Relaxed structures: I4/mmm ZrH2(101) on P6/mmm YSi2(10-10)

5 cells of ZrH2(101) on 3 of YSi2(10-10), with [10-1] along [1-213]; the film is strained by +0.8% and −3.1% in the plane and +1.2% along its normal. The learned potential PET-MAD placed the film on the substrate, for up to three pairs of terminations. DFT then relaxed up to 6 Å on each side of the interface, with the rest of the substrate held and the rest of the film rigid, and the same atoms of each slab alone.

The interface (40 H, 24 Si, 12 Y and 20 Zr atoms), relaxed in r2SCAN+rVV10:
96
Lattice="3.9753 4.0667 0 -7.9507 4.0667 0 0 0 38.4" pbc="T T F"
Si -5.963 4.065 7.091
Si -1.988 4.065 7.091
Si 1.988 4.065 7.091
Y -3.975 2.034 8.176
Y 0.001 2.034 8.176
Y -3.975 6.101 8.176
Si -5.961 4.065 9.368
Si -1.986 4.065 9.368
Si 1.989 4.065 9.368
Si -1.987 2.03 10.569
Si -5.962 6.096 10.569
Si -1.987 6.096 10.569
Y -3.976 4.066 11.771
Y -0.001 4.066 11.771
Y 3.974 4.065 11.771
Si -1.988 2.033 12.886
Si 1.988 2.033 12.886
Si -1.988 6.1 12.886
Si -5.963 4.067 14.06
Si -1.988 4.067 14.06
Si 1.988 4.067 14.06
Y -3.982 2.038 15.204
Y -0.012 2.027 15.18
Y -3.978 6.083 15.191
Si -5.977 4.013 16.403
Si 1.969 4.036 16.358
Si -2.004 4.122 16.373
Si -1.987 2.037 17.458
Si -5.973 6.067 17.502
Si -2.008 6.105 17.649
Y -0.015 4.051 18.626
Y -4.006 4.046 18.704
Y 3.941 4.048 18.655
Si -2.008 1.961 19.721
Si 1.867 2.029 19.792
Si -1.941 6.165 19.964
H 0 0.617 21.164
H 0.658 4.062 21.159
H -2.385 3.271 21.596
H -4.716 5.631 21.609
Zr -6.078 4.224 21.846
Zr 0.228 5.927 21.843
Zr -0.491 2.575 21.856
Zr 2.586 3.455 21.93
Zr -2.914 5.079 22.18
H -1.569 6.473 22.551
H -1.897 1.25 22.7
H 1.298 2.017 22.719
H -0.993 4.434 22.729
H -3.532 7.015 22.742
H -4.243 3.711 22.755
H -0.561 2.594 24.042
H 2.613 3.411 24.071
H -6.128 4.214 24.063
H 0.232 5.853 24.06
H -2.93 5.049 24.219
Zr -1.892 1.218 24.782
Zr 1.288 2.015 24.782
Zr -4.278 3.643 24.841
Zr -1.062 4.441 24.842
Zr -3.5 6.934 24.859
H -0.073 0.641 25.553
H -2.439 3.051 25.556
H 0.761 3.858 25.55
H -4.84 5.499 25.56
H -1.653 6.304 25.55
H -1.978 1.079 26.932
H 1.203 1.892 26.932
H -4.363 3.519 26.932
H -1.183 4.332 26.932
H -3.568 6.772 26.932
Zr -0.149 0.49 27.64
Zr -2.534 2.93 27.64
Zr 0.646 3.743 27.64
Zr -4.919 5.37 27.64
Zr -1.739 6.183 27.64
H -0.711 2.333 28.424
H 2.469 3.147 28.424
H -6.277 3.96 28.424
H -3.096 4.774 28.424
H 0.084 5.587 28.424
H -0.305 0.308 29.772
H -2.69 2.748 29.772
H 0.49 3.561 29.772
H -5.075 5.188 29.772
H -1.895 6.001 29.772
Zr -0.861 2.152 30.466
Zr 2.32 2.965 30.466
Zr -6.426 3.778 30.466
Zr -3.246 4.592 30.466
Zr -0.065 5.405 30.466
H 0.984 1.588 31.343
H -4.582 3.215 31.343
H -1.402 4.028 31.343
H 1.779 4.841 31.343
H -3.787 6.468 31.343

The strained slab of I4/mmm ZrH2(101) alone (40 H and 20 Zr atoms), relaxed in r2SCAN+rVV10:
60
Lattice="3.9753 4.0667 0 -7.9507 4.0667 0 0 0 24" pbc="T T F"
H 0.006 1.118 6.901
H -2.38 3.558 6.901
H 0.801 4.371 6.901
H -4.765 5.998 6.901
H -1.585 6.811 6.901
Zr -3.708 2.182 7.776
Zr -0.528 2.995 7.776
Zr 2.652 3.808 7.776
Zr -6.093 4.622 7.776
Zr -2.913 5.435 7.776
H -1.871 1.579 8.453
H 1.309 2.392 8.453
H -4.256 4.019 8.453
H -1.076 4.832 8.453
H -3.461 7.272 8.453
H -3.76 1.952 9.802
H -0.58 2.765 9.802
H 2.6 3.579 9.802
H -6.145 4.392 9.802
H -2.965 5.205 9.802
Zr -1.923 1.34 10.581
Zr 1.257 2.153 10.581
Zr -4.308 3.78 10.581
Zr -1.128 4.593 10.581
Zr -3.513 7.033 10.581
H -0.089 0.738 11.303
H -2.475 3.178 11.303
H 0.706 3.991 11.303
H -4.86 5.618 11.303
H -1.68 6.431 11.303
H -2.002 1.086 12.668
H 1.178 1.899 12.668
H -4.387 3.526 12.668
H -1.207 4.339 12.668
H -3.592 6.779 12.668
Zr -0.173 0.497 13.376
Zr -2.558 2.937 13.376
Zr 0.622 3.75 13.376
Zr -4.944 5.377 13.376
Zr -1.763 6.191 13.376
H -0.736 2.341 14.16
H 2.445 3.154 14.16
H -6.301 3.967 14.16
H -3.121 4.781 14.16
H 0.059 5.594 14.16
H -0.329 0.315 15.508
H -2.715 2.755 15.508
H 0.466 3.568 15.508
H -5.1 5.195 15.508
H -1.919 6.008 15.508
Zr -0.885 2.159 16.202
Zr 2.295 2.972 16.202
Zr -6.451 3.786 16.202
Zr -3.27 4.599 16.202
Zr -0.09 5.412 16.202
H 0.959 1.595 17.079
H -4.606 3.222 17.079
H -1.426 4.035 17.079
H 1.754 4.849 17.079
H -3.811 6.475 17.079
